Relaxed crystal structures

P (C2/m), relaxed in r2SCAN+rVV10:
{"group": "C2/m", "cell": {"a": 9.238, "b": 8.265, "c": 5.421, "beta": 90.28}, "sites": [["P", "4i", 0.1488, 0, 0.256], ["P", "4i", 0.2837, 0, 0.9244], ["P", "8j", 0.1452, 0.3674, 0.7457]]}

CdSbP (C2), relaxed in r2SCAN+rVV10:
{"group": "C2", "cell": {"a": 4.75, "b": 11.494, "c": 6.212, "beta": 111.72}, "sites": [["Cd", "2a", 0, 0, 0], ["Cd", "2b", 0, 0.3053, 0.5], ["Sb", "4c", 0.0273, 0.6653, 0.7815], ["P", "4c", 0.1934, 0.358, 0.1681]]}

Sr8P5F (I-4), relaxed in r2SCAN+rVV10:
{"group": "I-4", "cell": {"a": 9.104, "c": 9.268}, "sites": [["Sr", "8g", 0.0632, 0.1873, 0.3035], ["Sr", "8g", 0.0734, 0.311, 0.9264], ["P", "2a", 0, 0, 0], ["P", "8g", 0.1309, 0.2501, 0.6169], ["F", "2c", 0, 0.5, 0.25]]}

CaGaP (Pnma), relaxed in r2SCAN+rVV10:
{"group": "Pnma", "cell": {"a": 6.994, "b": 4.388, "c": 8.4}, "sites": [["Ca", "4c", 0.1271, 0.25, 0.1657], ["Ga", "4c", 0.4899, 0.25, 0.9262], ["P", "4c", 0.157, 0.25, 0.8243]]}

CdSbP (Pna21), relaxed in r2SCAN+rVV10:
{"group": "Pna2_1", "cell": {"a": 10.353, "b": 5.848, "c": 5.679}, "sites": [["Cd", "4a", 0.1695, 0.1254, 0.27], ["P", "4a", 0.1328, 0.4316, 0.5929], ["Sb", "4a", 0.9945, 0.2511, 0.9122]]}

Sr8P5F (P1), relaxed in r2SCAN+rVV10:
{"group": "P1", "cell": {"a": 8.038, "b": 7.925, "c": 7.943, "alpha": 109.27, "beta": 109.14, "gamma": 109.42}, "sites": [["Sr", "1a", 0.4908, 0.3667, 0.2505], ["Sr", "1a", 0.1273, 0.2435, 0.7669], ["Sr", "1a", 0.6367, 0.8392, 0.0978], ["Sr", "1a", 0.7872, 0.4945, 0.8918], ["Sr", "1a", 0.2462, 0.9903, 0.4001], ["Sr", "1a", 0.6355, 0.8441, 0.6322], ["Sr", "1a", 0.0199, 0.3784, 0.2689], ["Sr", "1a", 0.1525, 0.7515, 0.7797], ["P", "1a", 0.0176, -0.0023, 0.0184], ["P", "1a", 0.8818, 0.746, 0.4007], ["P", "1a", 0.3957, 0.4708, 0.6347], ["P", "1a", 0.2838, 0.6365, 0.1549], ["P", "1a", 0.5379, 0.1211, 0.9045], ["F", "1a", 0.8862, 0.3621, 0.6289]]}
